Relaxed crystal structures

NaSrTa2O6 (Cmmm), relaxed in r2SCAN:
{"group": "Cmmm", "cell": {"a": 7.93, "b": 7.941, "c": 4.005}, "sites": [["Na", "2a", 0, 0, 0], ["Sr", "2b", 0.5, 0, 0], ["Ta", "4f", 0.25, 0.25, 0.5], ["O", "4e", 0.25, 0.25, 0], ["O", "4h", 0.225, 0, 0.5], ["O", "4j", 0, 0.2832, 0.5]]}

Sm2Ta3O8S2 (Pbam), relaxed in r2SCAN:
{"group": "Pbam", "cell": {"a": 9.824, "b": 11.52, "c": 3.789}, "sites": [["Sm", "4g", 0.2168, 0.3436, 0], ["Ta", "2b", 0, 0, 0.5], ["Ta", "4h", 0.1359, 0.584, 0.5], ["O", "4g", 0.143, 0.5481, 0], ["O", "4h", 0.0569, 0.3938, 0.5], ["O", "4h", 0.1982, 0.973, 0.5], ["O", "4h", 0.218, 0.7272, 0.5], ["S", "4g", 0.0162, 0.1482, 0]]}

Ce2Ta3O8Se2 (Pnnm), relaxed in r2SCAN:
{"group": "Pnnm", "cell": {"a": 9.936, "b": 11.935, "c": 7.634}, "sites": [["Ce", "4g", 0.2082, 0.3426, 0], ["Ce", "4g", 0.273, 0.8496, 0], ["Ta", "4e", 0, 0, 0.2863], ["Ta", "8h", 0.136, 0.5834, 0.2499], ["O", "4g", 0.134, 0.5529, 0], ["O", "4g", 0.3504, 0.0498, 0], ["O", "8h", 0.0561, 0.3981, 0.2545], ["O", "8h", 0.1973, 0.9768, 0.2654], ["O", "8h", 0.2123, 0.7238, 0.2483], ["Se", "4g", 0.0229, 0.1384, 0], ["Se", "4g", 0.4817, 0.6635, 0]]}

Na3SrTa4O12 (Amm2), relaxed in r2SCAN:
{"group": "Amm2", "cell": {"a": 7.887, "b": 7.825, "c": 7.894}, "sites": [["Na", "2a", 0, 0, 0], ["Na", "2a", 0, 0, 0.4954], ["Na", "2b", 0.5, 0, 0.5105], ["Sr", "2b", 0.5, 0, 0.0095], ["Ta", "8f", 0.2465, 0.2499, 0.7525], ["O", "4c", 0.2153, 0, 0.7234], ["O", "4c", 0.2892, 0, 0.2796], ["O", "4d", 0, 0.2114, 0.2571], ["O", "4e", 0.5, 0.2148, 0.7469], ["O", "8f", 0.2495, 0.2171, 0.002]]}

NaCaTa2O6 (Cmmm), relaxed in r2SCAN:
{"group": "Cmmm", "cell": {"a": 7.774, "b": 7.803, "c": 3.993}, "sites": [["Na", "2a", 0, 0, 0], ["Ca", "2b", 0.5, 0, 0], ["Ta", "4f", 0.25, 0.25, 0.5], ["O", "4e", 0.25, 0.25, 0], ["O", "4h", 0.3114, 0, 0.5], ["O", "4j", 0, 0.1987, 0.5]]}

Sm2Ta3O8S2 (Pnnm), relaxed in r2SCAN:
{"group": "Pnnm", "cell": {"a": 9.813, "b": 11.574, "c": 7.522}, "sites": [["Sm", "4g", 0.2073, 0.3401, 0], ["Sm", "4g", 0.2725, 0.8481, 0], ["Ta", "4e", 0, 0, 0.2866], ["Ta", "8h", 0.136, 0.5844, 0.2501], ["O", "4g", 0.1341, 0.5487, 0], ["O", "4g", 0.3487, 0.0464, 0], ["O", "8h", 0.0569, 0.3939, 0.2553], ["O", "8h", 0.1978, 0.9733, 0.2648], ["O", "8h", 0.2169, 0.7274, 0.2493], ["S", "4g", 0.0178, 0.1382, 0], ["S", "4g", 0.4813, 0.6585, 0]]}
